Relaxed structures: Fm-3m La(111) on Fm-3m CaF2(111)

1 cell of La(111) on 1 of CaF2(111), with [1-10] along [10-1]; the film is strained by +3.3% and +3.3% in the plane and −2.6% along its normal. The learned potential PET-MAD placed the film on the substrate, for up to three pairs of terminations. DFT then relaxed up to 6 Å on each side of the interface, with the rest of the substrate held and the rest of the film rigid, and the same atoms of each slab alone.

The interface (Ca6F12La4), relaxed in r2SCAN+rVV10:
22
Lattice="3.8374 0 0 -1.9187 3.3233 0 0 0 43.2" pbc="T T F"
F 0.004 0.002 7.491
Ca 1.921 1.106 8.3
F 0.004 2.216 9.091
F 1.919 1.107 10.633
Ca -0.004 2.215 11.417
F 1.919 3.322 12.205
F 0 2.216 13.777
Ca 0 0 14.56
F 1.919 1.108 15.343
F 0 0 16.91
Ca 1.919 1.108 17.693
F 0 2.216 18.476
F 1.923 1.111 20.038
Ca 0.009 2.221 20.817
F 0.01 0.006 21.601
F 0.016 2.227 23.156
Ca 0.02 0.013 23.941
F 1.94 1.124 24.736
La 1.987 1.143 27.332
La -0.121 2.327 30.243
La 0.195 0.178 33.29
La 0.185 2.395 35.986

The strained slab of Fm-3m La(111) alone (La4), relaxed in r2SCAN+rVV10:
4
Lattice="3.8374 0 0 -1.9187 3.3233 0 0 0 21.6" pbc="T T F"
La 0.897 0.598 6.369
La 0.929 2.797 9.167
La 0.941 0.565 12.301
La 0.932 2.782 14.997
